Relaxed point defects in GeSe2 (Fdd2)

Each is one defect in a periodic cell, named by the atoms that it adds and removes. Nearby atoms may have rearranged, and its site needn't be the most stable one. Unless it was free, the lattice is the bulk crystal's, which may come from another functional.

As in place of one Se atom (AsGe18Se35, charge -1), loosely relaxed in r2SCAN:
54
Lattice="12.4078 0 0 6.2039 0 -11.1277 6.2039 11.9439 0" pbc="T T T"
Ge 20.211 3.248 -11.091
Ge 12.436 11.924 -11.054
Se 11.292 6.41 -10.475
Se 19.7 5.42 -10.305
Se 13.207 3.024 -9.723
Se 11.929 10.069 -9.661
Se 17.889 8.85 -9.636
Se 6.929 1.678 -9.527
Ge 10.915 2.648 -9.312
Ge 20.179 9.235 -9.27
Ge 9.335 5.938 -9.211
Se 10.424 0.464 -8.55
Se 20.656 11.41 -8.468
Se 16.299 2.783 -7.803
Se 8.793 7.723 -7.75
Se 14.784 9.022 -7.752
Se 9.98 4.178 -7.746
Ge 14.021 3.298 -7.501
Ge 17.049 8.677 -7.407
Ge 18.626 11.933 -7.344
Se 13.626 5.517 -6.828
Se 17.586 6.518 -6.598
Se 11.754 8.731 -6.049
Se 12.972 1.833 -5.943
As 6.996 2.724 -5.888
Se 18.011 10.21 -5.841
Se 7.487 0.336 -5.564
Ge 4.585 2.605 -5.532
Ge 15.54 6.026 -5.489
Ge 14.049 9.483 -5.41
Se 3.85 0.628 -4.465
Se 8.577 9.035 -4.164
Se 16.128 4.244 -4.056
Se 10.076 2.884 -3.968
Se 14.834 7.612 -3.953
Ge 10.905 8.617 -3.895
Ge 6.022 0.16 -3.676
Ge 7.748 3.206 -3.613
Se 7.301 5.444 -2.967
Se 11.331 6.464 -2.973
Se 12.043 10.11 -2.413
Se 17.833 8.797 -2.325
Se 13.146 3.058 -2.162
Se 6.885 1.658 -2.016
Ge 7.728 9.24 -1.96
Ge 10.847 2.709 -1.752
Ge 9.314 6.009 -1.817
Se 8.101 11.485 -1.32
Se 10.347 0.561 -0.888
Se 3.891 2.891 -0.405
Se 8.71 7.794 -0.358
Se 14.763 9.068 -0.38
Se 9.9 4.295 -0.259
Ge 4.656 8.615 -0.086

One interstitial Ag atom (AgGe18Se36), relaxed in r2SCAN+rVV10 with the lattice free:
55
Lattice="-12.4758 -0.0156 -0.0036 6.2213 -11.857 -0.0137 12.4594 -11.8607 10.7161" pbc="T T T"
Ge 6.254 -11.831 0.088
Se -1.132 -5.432 0.63
Se -5.15 -6.341 0.681
Ag -8.658 -1.025 0.836
Se -7.067 -3.178 1.164
Se 0.687 -8.775 1.376
Se -5.648 -10.053 1.517
Ge -4.758 -2.569 1.548
Se -0.58 -1.768 1.513
Ge -1.618 -9.051 1.816
Ge -3.143 -5.8 1.828
Se 1.644 -12.103 1.926
Se -2.189 -11.173 2.816
Se 8.612 -14.713 3.05
Se 3.858 -8.968 3.075
Se -3.761 -3.968 3.212
Ge -1.576 -15.208 3.431
Se -2.532 -7.497 3.372
Ge -0.007 -11.815 3.598
Ge 1.583 -8.582 3.57
Se 5.14 -5.522 4.194
Se 1.104 -6.402 4.341
Se 6.998 -8.808 4.823
Se 5.517 -14.941 4.887
Se -0.443 -13.719 4.928
Se 0.721 -10.174 5.141
Ge 7.806 -14.513 5.291
Ge 4.715 -9.214 5.272
Ge 9.378 -17.808 5.423
Se 4.262 -11.415 6.009
Se 8.284 -12.329 6.063
Se -2.341 -9.031 6.598
Se 2.425 -14.753 6.668
Se 8.83 -15.998 6.854
Se 3.798 -7.715 6.888
Ge 7.847 -8.577 7.026
Ge 4.714 -15.141 7.111
Ge 6.265 -11.829 7.206
Se 13.649 -18.206 7.681
Se 5.191 -17.301 7.951
Se 7 -20.623 8.418
Se 11.752 -14.848 8.399
Se 6.864 -10.041 8.643
Se 5.65 -13.589 8.683
Ge 4.708 -21.07 8.796
Ge 1.565 -14.578 8.865
Ge 3.115 -17.821 8.973
Se 10.57 -11.426 9.506
Se 2.083 -12.35 9.641
Se 8.625 -14.668 10.097
Se 10.079 -20.841 10.293
Se 16.133 -19.627 10.397
Se 2.405 -16.115 10.479
Ge 7.779 -20.399 10.646
Ge 10.9 -15.092 10.602

One Ge vacancy (Ge23Se48), relaxed in r2SCAN+rVV10:
71
Lattice="-12.3823 0 0 6.1911 -11.8356 0 12.3823 0 14.3251" pbc="T T T"
Ge -1.399 -3.135 0.233
Se -4.014 -6.68 0.34
Se -5.755 -9.591 0.561
Se -6.931 -3.085 1.303
Se 0.74 -8.775 1.37
Se -0.604 -5.036 1.373
Se -0.719 -1.341 1.638
Ge -1.563 -9.006 1.838
Ge -4.662 -2.69 1.818
Ge -2.723 -5.759 2.101
Se -2.062 -11.262 2.352
Se -4.245 -0.454 2.429
Se 3.827 -8.97 3.139
Se 2.311 -2.872 3.102
Se -3.915 -4.239 3.473
Ge 4.596 -3.283 3.503
Ge -0.08 -11.813 3.574
Ge 1.539 -8.599 3.572
Se -2.269 -7.561 3.578
Se 5.097 -5.45 4.293
Se 1.06 -6.442 4.404
Se 6.905 -8.834 4.88
Se -0.77 -3.102 4.922
Se 0.569 -10.123 5.112
Se -6.861 -1.741 5.055
Ge 4.629 -9.216 5.344
Ge 1.515 -2.677 5.327
Ge 3.104 -5.937 5.476
Se 4.144 -11.396 6.101
Se 1.974 -0.498 6.113
Se 9.971 -9.054 6.708
Se -3.848 -2.861 6.719
Se 3.732 -7.699 6.94
Se 2.475 -4.159 6.921
Ge 7.698 -8.589 7.097
Ge -1.567 -3.294 7.144
Ge -0.04 -0.025 7.278
Se 7.251 -6.365 7.751
Se -1.117 -5.492 7.886
Se 0.605 -8.789 8.493
Se 5.443 -3.105 8.496
Se 6.759 -10.064 8.718
Se -0.639 -1.797 8.745
Ge 10.719 -9.246 8.939
Ge 7.717 -2.655 8.928
Ge 9.22 -5.935 9.007
Se 8.126 -0.435 9.615
Se 10.281 -11.432 9.705
Se 3.75 -8.944 10.16
Se 2.367 -2.936 10.336
Se 9.662 -7.758 10.466
Se 8.672 -4.163 10.497
Ge 1.465 -8.57 10.684
Ge 4.661 -3.346 10.717
Ge 6.132 -0.021 10.835
Se 1.045 -6.351 11.348
Se 5.106 -5.544 11.462
Se 12.883 -10.052 12.286
Se 11.703 -3.106 12.295
Se 5.644 -1.845 12.283
Ge 4.561 -9.288 12.35
Se 6.903 -8.935 12.635
Ge 3.051 -6.022 12.569
Ge 1.632 -2.723 12.578
Se 16.67 -11.614 12.663
Se 2.087 -0.57 13.374
Se 10.04 -8.195 14.039
Se 15.894 -7.879 13.957
Se 8.681 -3.041 14.018
Se 2.589 -4.267 14.099
Ge 6.119 -11.789 14.162

Ga in place of one Ge atom (GaGe17Se36, charge +1), loosely relaxed in r2SCAN+rVV10:
54
Lattice="12.3823 0 0 6.1911 0 -10.7439 6.1911 11.8356 0" pbc="T T T"
Ge 18.53 0.178 -10.604
Ge 11.023 8.668 -10.451
Se 17.835 8.66 -9.458
Se 13.206 3.151 -9.438
Se 6.796 2.046 -9.269
Se 11.898 6.765 -9.32
Ge 10.951 2.633 -9.049
Se 11.602 10.437 -8.987
Se 10.511 0.347 -8.753
Ge 20.085 8.971 -8.822
Ge 9.783 5.96 -8.689
Se 20.635 11.181 -8.2
Se 14.603 8.997 -7.72
Se 16.14 2.754 -7.563
Se 9.892 3.981 -7.419
Se 8.419 7.278 -7.289
Ge 16.867 8.497 -7.293
Ge 13.868 3.215 -7.164
Ge 18.519 11.713 -7.246
Se 17.289 6.269 -6.654
Se 13.31 5.33 -6.262
Se 11.529 8.686 -5.879
Se 12.745 1.67 -5.749
Se 6.816 3.067 -5.712
Se 17.799 10.028 -5.73
Ge 13.81 9.197 -5.492
Ge 4.538 2.613 -5.338
Ge 15.391 5.9 -5.291
Se 14.22 11.419 -4.802
Se 4.027 0.448 -4.557
Se 9.811 2.883 -4.024
Se 8.432 9.086 -4.014
Se 14.896 7.771 -3.915
Se 16.05 4.187 -3.781
Ge 10.714 8.549 -3.66
Ge 7.555 3.251 -3.47
Ge 12.275 11.775 -3.486
Se 11.067 6.304 -3.06
Se 7.071 5.395 -2.596
Se 13.039 3.209 -2.519
Se 11.798 9.935 -2.063
Se 17.831 8.823 -1.977
Se 6.682 1.64 -1.933
Ge 10.81 2.742 -1.891
Ge 7.762 9.262 -1.757
Ge 9.199 5.896 -1.657
Se 10.463 0.499 -1.255
Se 8.22 11.404 -0.859
Se 3.954 3.273 -0.525
Ga 13.864 3.189 -0.35
Se 9.988 4.199 -0.19
Se 15.078 5.474 -0.191
Se 8.769 7.747 -0.224
Se 14.857 8.524 -0.206

Ga in place of one Ge atom (GaGe17Se36, atomic moments summing to 0.6 μB), loosely relaxed in r2SCAN+rVV10:
54
Lattice="12.3823 0 0 6.1911 0 -10.7439 6.1911 11.8356 0" pbc="T T T"
Ge 10.898 8.6 -10.613
Ga 12.407 11.827 -10.596
Se 19.777 5.59 -10.293
Se 11.364 6.383 -9.919
Se 13.039 3.072 -9.488
Se 17.879 8.742 -9.368
Se 6.671 1.934 -9.236
Ge 10.763 2.589 -9.071
Se 11.714 10.122 -9.041
Ge 9.287 5.918 -8.879
Ge 20.158 9.175 -8.912
Se 10.376 0.372 -8.341
Se 20.616 11.364 -8.156
Se 16.141 2.816 -7.71
Se 14.768 9.02 -7.591
Se 9.77 4.051 -7.483
Ge 13.863 3.291 -7.277
Se 8.663 7.621 -7.337
Ge 17.047 8.557 -7.155
Ge 18.557 11.831 -7.075
Se 13.482 5.527 -6.604
Se 17.503 6.358 -6.422
Se 6.866 3.096 -5.931
Se 12.913 1.832 -5.655
Se 11.672 8.699 -5.747
Se 17.979 10.076 -5.57
Ge 4.592 2.609 -5.503
Ge 13.957 9.173 -5.366
Ge 15.455 5.899 -5.312
Se 4.232 0.365 -4.844
Se 14.436 11.372 -4.644
Se 9.971 2.777 -4.135
Se 15.981 4.055 -3.896
Se 8.608 9.007 -3.9
Se 14.91 7.652 -3.795
Ge 7.698 3.304 -3.727
Ge 6.199 0.009 -3.536
Ge 10.901 8.566 -3.507
Se 7.388 5.576 -3.139
Se 11.377 6.386 -2.728
Se 13.054 3.089 -2.33
Se 6.7 1.863 -2.12
Se 17.902 8.782 -2.107
Se 11.856 10.124 -1.985
Ge 10.786 2.536 -1.921
Ge 9.287 5.89 -1.718
Ge 7.823 9.188 -1.659
Se 10.43 0.309 -1.247
Se 8.334 11.307 -0.853
Se 3.75 2.754 -0.538
Se 14.803 8.973 -0.376
Se 9.754 3.996 -0.348
Ge 13.858 3.297 -0.105
Se 8.674 7.552 -0.139

Ga in place of one Ge atom (GaGe47Se96, charge -1), relaxed in r2SCAN+rVV10:
144
Lattice="0 11.8356 10.7439 -12.3823 -11.8356 3.5813 12.3823 -11.8356 3.5813" pbc="T T T"
Ga 0.01 -0.005 0.149
Se -0.637 -1.804 1.634
Ge -3.082 -5.93 1.874
Se 3.812 -8.962 3.132
Se -8.588 -8.933 3.134
Se 2.359 -2.862 3.098
Se -2.495 -7.705 3.353
Se -3.701 -4.176 3.355
Ge 4.645 -3.267 3.537
Ge 1.523 -8.567 3.551
Ge 0.004 -11.849 3.67
Se 1.059 -6.379 4.304
Se 5.114 -5.46 4.287
Se -7.25 -5.445 4.327
Se -6.914 -14.875 4.907
Se 5.492 -14.868 4.926
Se -5.487 -8.797 4.924
Se 6.914 -8.785 4.908
Se -0.738 -3.036 4.908
Se 0.742 3.025 4.907
Se -0.587 -13.615 5.145
Se 0.6 -10.08 5.141
Se 5.592 -1.774 5.132
Se -11.736 -10.037 5.214
Ge -4.628 -14.48 5.345
Ge 7.79 -14.488 5.336
Ge -7.786 -9.179 5.338
Ge 4.633 -9.189 5.348
Ge 1.553 -2.641 5.313
Ge -1.548 2.638 5.312
Ge 3.093 -5.918 5.444
Ge -3.095 -17.777 5.461
Ge -9.297 -5.908 5.45
Se -4.178 -12.288 6.096
Se 8.255 -12.303 6.11
Se -8.249 -11.36 6.122
Se 4.18 -11.371 6.118
Se 2.023 -0.461 6.085
Se -2.02 0.457 6.086
Se 2.397 -14.68 6.713
Se -2.379 -8.966 6.713
Se 10.025 -8.974 6.678
Se -3.807 -2.885 6.7
Se -2.517 -19.533 6.931
Se -3.691 -15.992 6.922
Se -8.671 -7.654 6.939
Se 3.693 -7.676 6.928
Se 2.496 -4.142 6.906
Se -2.485 4.14 6.908
Ge 4.683 -15.099 7.141
Ge -4.67 -8.565 7.135
Ge 7.742 -8.562 7.121
Ge -1.519 -3.28 7.128
Ge 1.524 3.284 7.129
Ge 1.492 -20.419 7.177
Ge -6.21 -11.83 7.244
Ge 6.223 -11.84 7.247
Ge 0.003 0.001 7.243
Se 1.096 -18.17 7.835
Se -5.118 -6.373 7.889
Se 7.271 -6.374 7.875
Se -1.058 -5.465 7.899
Se 1.059 5.465 7.896
Se -0.716 -14.864 8.497
Se 0.712 -8.791 8.502
Se -6.908 -3.068 8.48
Se 5.481 -3.068 8.497
Se 5.6 -13.587 8.734
Se -5.579 -10.079 8.729
Se 6.807 -10.063 8.715
Se -0.596 -1.768 8.717
Se 0.605 1.764 8.719
Ge 1.573 -14.472 8.926
Ge -1.574 -9.192 8.931
Ge -4.627 -2.652 8.911
Ge 7.767 -2.644 8.921
Ge 4.627 2.641 8.909
Ge -3.089 -5.923 9.043
Ge 9.299 -5.919 9.027
Ge 3.092 5.922 9.043
Se -4.17 -0.452 9.632
Se 4.174 0.438 9.631
Se 2.022 -12.282 9.683
Se -2.03 -11.374 9.702
Se 8.22 -0.457 9.678
Se -3.81 -14.701 10.283
Se -8.573 -8.971 10.277
Se 3.817 -8.97 10.282
Se -10.011 -2.887 10.302
Se 2.381 -2.876 10.288
Se -2.383 2.851 10.288
Se 2.496 -15.975 10.516
Se -2.494 -7.684 10.525
Se -3.691 -4.151 10.507
Se 8.719 -4.147 10.499
Se 3.699 4.14 10.502
Se 2.525 7.682 10.513
Ge -1.522 -15.104 10.712
Ge 1.531 -8.569 10.717
Ge -7.73 -3.293 10.695
Ge 4.669 -3.279 10.714
Ge -4.667 3.263 10.72
Ge 0.001 -11.838 10.85
Ge -6.186 -0.02 10.816
Ge 6.186 0.003 10.817
Ge -1.485 8.576 10.764
Se -1.063 -17.299 11.445
Se -7.276 -5.486 11.437
Se -1.096 6.325 11.415
Se 1.081 -6.375 11.458
Se 5.128 -5.468 11.471
Se -5.13 5.438 11.498
Se -5.47 -8.796 12.063
Se 6.913 -8.792 12.078
Se -0.714 -3.056 12.083
Se 11.701 -3.083 12.118
Se 0.724 3.024 12.078
Se -0.601 -13.608 12.317
Se 0.607 -10.068 12.317
Se -6.733 -1.813 12.268
Se 5.603 -1.769 12.293
Se -5.604 1.746 12.295
Se 6.736 1.792 12.275
Ge 4.629 -9.211 12.499
Ge 1.573 -2.655 12.506
Ge -10.79 -2.585 12.541
Ge -1.566 2.635 12.503
Ge 3.103 -5.931 12.624
Se 4.166 -11.4 13.248
Se -10.309 -0.463 13.33
Se 2.034 -0.467 13.263
Se -2.022 0.445 13.26
Se 10.326 0.448 13.33
Se -2.376 -8.966 13.881
Se -3.806 -2.858 13.873
Se 8.593 -2.912 13.88
Se 3.681 -7.712 14.085
Se 2.506 -4.16 14.095
Ge -4.657 -8.561 14.281
Ge -1.524 -3.289 14.302
Se -5.113 -6.366 15.021
Se -1.068 -5.476 15.049
Se 0.688 -8.775 15.693
Ge -1.586 -9.267 16.118

As in place of one Se atom (AsGe18Se35, charge -1), loosely relaxed in r2SCAN+rVV10:
54
Lattice="12.3823 0 0 6.1911 0 -10.7439 6.1911 11.8356 0" pbc="T T T"
Ge 19.97 3.2 -10.566
Ge 6.197 0.08 -10.477
Se 11.212 6.375 -10.119
Se 19.588 5.479 -9.952
Se 13.021 3.046 -9.425
Se 17.806 8.797 -9.409
Se 11.744 10.017 -9.169
Ge 20.097 9.245 -9.029
As 6.877 1.692 -8.882
Ge 10.731 2.698 -8.934
Ge 9.234 5.958 -8.859
Se 20.506 11.452 -8.317
Se 10.212 0.538 -8.103
Se 16.282 2.734 -7.816
Se 14.773 8.998 -7.542
Se 8.715 7.797 -7.431
Ge 14.005 3.256 -7.276
Se 9.931 4.277 -7.329
Ge 17.071 8.579 -7.17
Ge 12.317 0.064 -7.085
Se 13.604 5.524 -6.718
Se 17.583 6.398 -6.408
Se 6.982 3.116 -5.88
Se 11.698 8.721 -5.757
Se 13.012 1.825 -5.637
Ge 4.704 2.574 -5.6
Se 18.024 10.087 -5.601
Ge 15.517 5.868 -5.365
Ge 13.978 9.13 -5.311
Se 4.319 0.345 -4.918
Se 14.483 11.301 -4.519
Se 9.998 2.792 -4.012
Se 16.003 3.983 -4.002
Se 8.573 8.999 -4.01
Se 14.902 7.549 -3.787
Ge 7.718 3.297 -3.635
Ge 10.845 8.572 -3.548
Ge 12.395 11.831 -3.524
Se 7.316 5.531 -2.999
Se 11.322 6.399 -2.758
Se 17.833 8.789 -2.269
Se 6.644 1.84 -2.093
Se 13.066 3.129 -2.12
Se 11.729 10.14 -1.993
Ge 10.8 2.63 -1.783
Ge 7.722 9.237 -1.796
Ge 9.256 5.938 -1.685
Se 10.378 0.452 -1.01
Se 8.169 11.389 -1.009
Se 14.714 9.025 -0.503
Se 3.719 2.955 -0.376
Se 9.759 4.134 -0.24
Se 8.623 7.689 -0.216
Ge 4.618 8.591 -0.058

As in place of one Se atom (AsGe18Se35, charge +1), relaxed in r2SCAN+rVV10:
54
Lattice="12.3823 0 0 6.1911 0 -10.7439 6.1911 11.8356 0" pbc="T T T"
Ge 18.529 0.108 -10.623
Ge 11.002 8.643 -10.519
Se 13.11 3.145 -9.471
Se 11.771 6.67 -9.465
Se 17.846 8.703 -9.451
Se 6.795 1.946 -9.203
Ge 10.85 2.676 -8.996
Se 11.628 10.36 -9
Ge 20.103 9.06 -8.862
Ge 9.628 5.963 -8.719
Se 10.422 0.393 -8.642
Se 20.6 11.283 -8.242
Se 14.65 8.952 -7.695
Se 16.124 2.771 -7.626
Se 9.89 4.065 -7.341
Se 8.471 7.443 -7.274
Ge 16.928 8.512 -7.269
Ge 13.854 3.26 -7.221
Ge 18.502 11.776 -7.225
Se 17.411 6.316 -6.542
Se 13.384 5.409 -6.368
Se 11.583 8.692 -5.857
Se 12.759 1.749 -5.751
Se 6.833 3.104 -5.778
Se 17.844 10.062 -5.71
Ge 13.871 9.173 -5.468
Ge 4.562 2.588 -5.411
Ge 15.435 5.905 -5.294
Se 4.117 0.381 -4.713
Se 14.322 11.378 -4.748
Se 9.854 2.837 -4.031
Se 8.486 9.016 -3.988
Se 14.91 7.737 -3.873
Se 16.015 4.113 -3.84
Ge 10.78 8.528 -3.635
Ge 7.584 3.264 -3.536
Ge 12.322 11.774 -3.53
Se 11.198 6.298 -2.979
Se 7.148 5.419 -2.665
Se 13.04 2.94 -2.361
Se 11.812 9.975 -2.058
Se 6.663 1.689 -2.012
Se 17.848 8.82 -2.036
Ge 10.739 2.619 -1.865
Ge 9.258 5.891 -1.675
Ge 7.779 9.221 -1.744
Se 10.333 0.429 -1.1
Se 8.224 11.389 -0.892
Se 3.787 3.259 -0.467
Se 14.844 8.628 -0.264
Se 9.989 4.157 -0.211
As 14.954 5.484 -0.235
Se 8.768 7.699 -0.205
Ge 13.652 3.427 -0.149

As in place of one Se atom (AsGe18Se35, atomic moments summing to 0.5 μB), loosely relaxed in r2SCAN+rVV10:
54
Lattice="12.3823 0 0 6.1911 0 -10.7439 6.1911 11.8356 0" pbc="T T T"
Ge 6.202 0.049 -10.709
Ge 10.918 8.608 -10.615
As 19.7 5.67 -10.303
Se 11.447 6.498 -9.715
Se 13.088 3.092 -9.37
Se 17.85 8.806 -9.432
Se 6.689 1.921 -9.335
Ge 10.791 2.629 -9.054
Se 11.703 10.266 -9.108
Ge 9.285 5.959 -8.877
Ge 20.124 9.162 -8.887
Se 10.355 0.424 -8.318
Se 20.578 11.368 -8.196
Se 14.684 9.016 -7.689
Se 16.116 2.841 -7.538
Se 9.761 4.08 -7.48
Se 8.562 7.604 -7.289
Ge 16.96 8.559 -7.252
Ge 13.828 3.254 -7.127
Ge 18.52 11.795 -7.083
Se 17.351 6.324 -6.611
Se 13.328 5.406 -6.284
Se 6.845 3.059 -5.822
Se 11.601 8.753 -5.842
Se 12.886 1.713 -5.585
Se 17.914 10.013 -5.627
Ge 13.884 9.233 -5.471
Ge 4.569 2.676 -5.326
Ge 15.416 5.934 -5.286
Se 14.296 11.459 -4.818
Se 4.087 0.514 -4.508
Se 9.988 2.917 -4.151
Se 8.556 9.032 -3.958
Se 14.909 7.785 -3.878
Se 16.13 4.263 -3.754
Ge 7.716 3.29 -3.629
Ge 10.843 8.567 -3.605
Ge 6.179 0.036 -3.489
Se 7.247 5.474 -2.86
Se 11.29 6.357 -2.9
Se 13.158 3.109 -2.396
Se 17.903 8.743 -2.102
Se 6.879 1.758 -2.012
Ge 10.882 2.635 -1.976
Se 11.881 10.041 -2.049
Ge 9.289 5.871 -1.714
Ge 7.812 9.17 -1.714
Se 10.54 0.365 -1.422
Se 8.313 11.326 -0.893
Se 3.845 2.784 -0.544
Se 9.902 4.042 -0.319
Se 14.81 8.909 -0.346
Ge 13.949 3.367 -0.165
Se 8.756 7.612 -0.183

Pd in place of one Ge atom (Ge17PdSe36, charge -2), loosely relaxed in r2SCAN+rVV10:
54
Lattice="12.3823 0 0 6.1911 0 -10.7439 6.1911 11.8356 0" pbc="T T T"
Ge 10.948 8.722 -10.318
Se 19.626 5.404 -10.11
Se 11.255 6.355 -10.148
Se 13.04 2.941 -9.477
Se 6.644 1.558 -9.397
Se 17.845 8.848 -9.408
Ge 10.742 2.616 -9.016
Ge 9.248 5.882 -8.942
Ge 20.135 9.162 -8.9
Se 11.551 10.018 -8.574
Se 10.308 0.474 -8.107
Se 20.631 11.32 -8.071
Se 16.191 2.81 -7.757
Se 14.671 9.084 -7.723
Se 9.876 4.152 -7.425
Se 8.589 7.543 -7.358
Ge 13.91 3.257 -7.301
Ge 16.952 8.626 -7.219
Ge 12.372 0.004 -7.019
Se 13.451 5.512 -6.706
Se 17.424 6.398 -6.562
Se 6.872 3.099 -6.024
Se 11.511 8.83 -5.79
Se 13.04 1.817 -5.61
Se 17.929 10.052 -5.562
Ge 4.602 2.649 -5.528
Ge 13.817 9.244 -5.515
Ge 15.399 5.946 -5.412
Se 14.335 11.447 -4.801
Se 4.146 0.465 -4.73
Se 10.042 2.672 -4.157
Se 15.93 4.13 -3.973
Se 14.866 7.752 -3.951
Ge 7.804 3.319 -3.847
Se 8.661 8.997 -3.705
Ge 6.183 0.1 -3.552
Se 7.644 5.647 -3.455
Ge 10.994 8.601 -3.47
Se 11.502 6.452 -2.607
Se 12.962 3.007 -2.27
Se 6.674 2.009 -2.22
Se 11.968 10.211 -1.981
Ge 10.69 2.408 -1.84
Ge 9.352 5.887 -1.797
Se 18.073 9.532 -1.7
Ge 8.063 9.244 -1.409
Se 10.057 0.511 -0.726
Se 3.739 2.837 -0.471
Se 9.661 4.022 -0.425
Se 8.634 11.174 -0.351
Pd 18.594 11.656 -0.37
Se 14.866 8.978 -0.307
Se 8.574 7.334 -0.103
Ge 13.777 3.132 -0.037

Pd in place of one Ge atom (Ge17PdSe36), loosely relaxed in r2SCAN+rVV10:
54
Lattice="12.3823 0 0 6.1911 0 -10.7439 6.1911 11.8356 0" pbc="T T T"
Ge 7.68 3.043 -10.561
Ge 10.797 8.755 -10.638
Se 11.23 6.439 -10.404
Se 19.583 5.336 -10.236
Se 13.12 2.997 -9.473
Se 17.756 8.794 -9.51
Ge 9.257 5.915 -9.131
Ge 20.036 9.215 -9.079
Se 11.653 10.233 -9.058
Se 6.828 1.52 -9.02
Ge 10.84 2.641 -8.999
Se 20.551 11.348 -8.202
Se 10.301 0.526 -8.09
Se 16.22 2.8 -7.746
Se 14.681 9.074 -7.67
Se 8.673 7.65 -7.608
Se 9.926 4.275 -7.536
Ge 13.949 3.255 -7.267
Ge 16.958 8.562 -7.288
Ge 18.546 11.827 -7.037
Se 17.425 6.325 -6.675
Se 13.451 5.471 -6.592
Se 6.949 3.117 -5.989
Se 11.663 8.773 -5.813
Se 13.041 1.781 -5.621
Se 17.943 9.985 -5.643
Ge 4.663 2.653 -5.535
Ge 15.464 5.891 -5.405
Ge 13.965 9.193 -5.42
Se 4.294 0.415 -4.886
Se 14.474 11.362 -4.613
Se 10.065 2.731 -3.926
Se 16.001 4.089 -3.941
Se 15.009 7.68 -3.895
Ge 7.765 3.279 -3.769
Se 8.567 9.075 -3.838
Ge 6.224 0.046 -3.559
Ge 10.885 8.658 -3.577
Se 7.461 5.541 -3.197
Se 11.374 6.512 -2.741
Se 6.648 1.927 -2.167
Se 11.833 10.177 -2.015
Se 12.888 1.969 -1.787
Ge 9.296 5.961 -1.764
Se 18.026 9.847 -1.829
Ge 10.505 2.449 -1.607
Ge 8.008 9.347 -1.541
Se 14.713 9.006 -0.52
Se 3.77 2.836 -0.439
Se 9.898 0.658 -0.307
Se 8.608 11.153 -0.259
Se 9.908 4.272 -0.24
Se 8.467 7.488 -0.167
Pd 18.537 11.815 -0.151

Pd in place of one Ge atom (Ge17PdSe36, charge +2), relaxed in r2SCAN+rVV10:
54
Lattice="12.3823 0 0 6.1911 0 -10.7439 6.1911 11.8356 0" pbc="T T T"
Pd 18.223 0.241 -10.712
Se 13.913 10.543 -10.366
Ge 7.604 3.072 -10.26
Se 19.352 5.298 -9.831
Se 17.664 8.513 -9.505
Se 13.026 3.05 -9.399
Se 11.796 9.91 -9.445
Ge 19.891 9.29 -9.283
Ge 9.147 5.995 -9.087
Se 20.046 11.604 -8.924
Ge 10.773 2.748 -8.77
Se 6.852 1.475 -8.685
Se 16.269 2.797 -7.903
Se 8.939 8.025 -7.855
Se 10.156 0.731 -7.695
Se 10.031 4.566 -7.403
Ge 14.044 3.273 -7.261
Se 14.769 8.979 -7.325
Ge 17.087 8.535 -7.196
Ge 12.364 0.097 -7.089
Se 13.622 5.511 -6.642
Se 7.043 3.392 -6.327
Se 17.602 6.394 -6.347
Se 18.338 9.972 -5.78
Ge 4.827 2.636 -5.745
Se 13.352 1.687 -5.617
Se 4.876 0.31 -5.356
Se 11.771 8.882 -5.419
Ge 15.551 5.809 -5.302
Ge 14.115 9.092 -5.053
Se 10.281 2.718 -4.205
Se 14.786 11.203 -4.192
Ge 8.014 3.429 -4.112
Se 16.118 3.873 -4.041
Se 7.85 5.76 -3.694
Ge 6.453 0.182 -3.571
Se 14.949 7.395 -3.622
Se 8.705 9.383 -3.635
Ge 10.993 8.91 -3.181
Se 6.756 2.261 -2.471
Se 17.79 8.993 -2.466
Se 11.531 6.829 -2.202
Ge 10.49 2.503 -1.862
Ge 9.359 5.983 -1.864
Se 11.772 10.676 -1.796
Ge 7.586 9.006 -1.615
Se 12.868 1.975 -1.516
Se 9.806 0.544 -0.78
Se 14.584 9.293 -0.758
Se 9.75 4.18 -0.396
Ge 16.769 8.464 -0.419
Se 3.654 2.791 -0.211
Se 8.207 7.245 -0.199
Se 4.587 6.156 -0.084

Pd in place of one Ge atom (Ge17PdSe36, charge -4), relaxed in r2SCAN+rVV10:
54
Lattice="12.3823 0 0 6.1911 0 -10.7439 6.1911 11.8356 0" pbc="T T T"
Se 10.812 6.143 -10.711
Ge 18.342 0.08 -10.292
Se 19.389 5.105 -9.805
Se 17.828 8.76 -9.495
Se 13.161 2.856 -9.375
Se 11.75 9.787 -9.248
Ge 9.086 5.68 -9.079
Ge 20.137 9.114 -9.069
Ge 10.828 2.651 -8.994
Se 6.772 1.546 -8.689
Se 10.323 0.46 -8.16
Se 20.571 11.273 -8.192
Se 16.289 2.724 -7.749
Se 8.835 7.619 -7.605
Se 14.696 8.944 -7.585
Se 10.135 4.293 -7.397
Ge 17.003 8.502 -7.297
Ge 14.001 3.141 -7.198
Ge 18.545 11.795 -7.063
Se 17.422 6.261 -6.666
Se 13.443 5.352 -6.485
Se 7.171 3.22 -5.834
Se 11.718 8.799 -5.761
Se 17.942 9.945 -5.658
Se 13.012 1.684 -5.559
Ge 4.894 2.646 -5.597
Ge 15.48 5.792 -5.368
Ge 14.014 9.132 -5.315
Se 4.56 0.349 -5.161
Se 14.589 11.237 -4.376
Se 8.482 9.09 -4.14
Se 16.125 3.976 -3.973
Se 14.963 7.531 -3.829
Se 10.091 2.868 -3.657
Ge 10.705 8.639 -3.601
Ge 6.247 0.005 -3.535
Ge 7.838 3.32 -3.547
Se 11.234 6.457 -2.891
Se 7.282 5.488 -2.756
Se 13.169 3.528 -2.476
Se 17.852 8.862 -2.353
Se 6.474 1.904 -2.165
Se 11.581 10.224 -2.028
Ge 7.753 9.618 -1.809
Ge 9.282 6.034 -1.576
Ge 11.233 2.843 -1.341
Se 1.611 0.293 -1.004
Se 10.2 0.72 -0.727
Se 14.681 9.173 -0.568
Se 3.762 2.963 -0.314
Se 8.642 7.844 -0.246
Ge 16.943 8.491 -0.226
Pd 13.513 2.723 -0.126
Se 9.944 4.419 -0.017
